Relaxed structures from a DFT study of gaseous AlFI; name: fluoroiodoaluminium

They can include metastable forms and fragments. An ion may have rearranged or come apart. Learned potentials proposed many of the starting structures.

The neutral form of AlFI (1 Al, 1 F and 1 I atoms, doublet), relaxed in ωB97X-D3(BJ):
3
pbc="F F F"
Al -0.242 0.022 -0.703
F 0.999 -1.071 -0.775
I -0.758 1.049 1.477

The cation of AlFI (1 Al, 1 F and 1 I atoms, charge +1, singlet), relaxed in ωB97X-D3(BJ):
3
pbc="F F F"
Al 0.109 -0.14 -0.163
F 0.858 -1.056 -1.243
I -0.967 1.196 1.407

The anion of AlFI (1 Al, 1 F and 1 I atoms, charge -1, singlet), relaxed in ωB97X-D3(BJ):
3
pbc="F F F"
Al -0.299 -0.014 -0.973
F 1.016 -1.035 -0.559
I -0.717 1.05 1.532
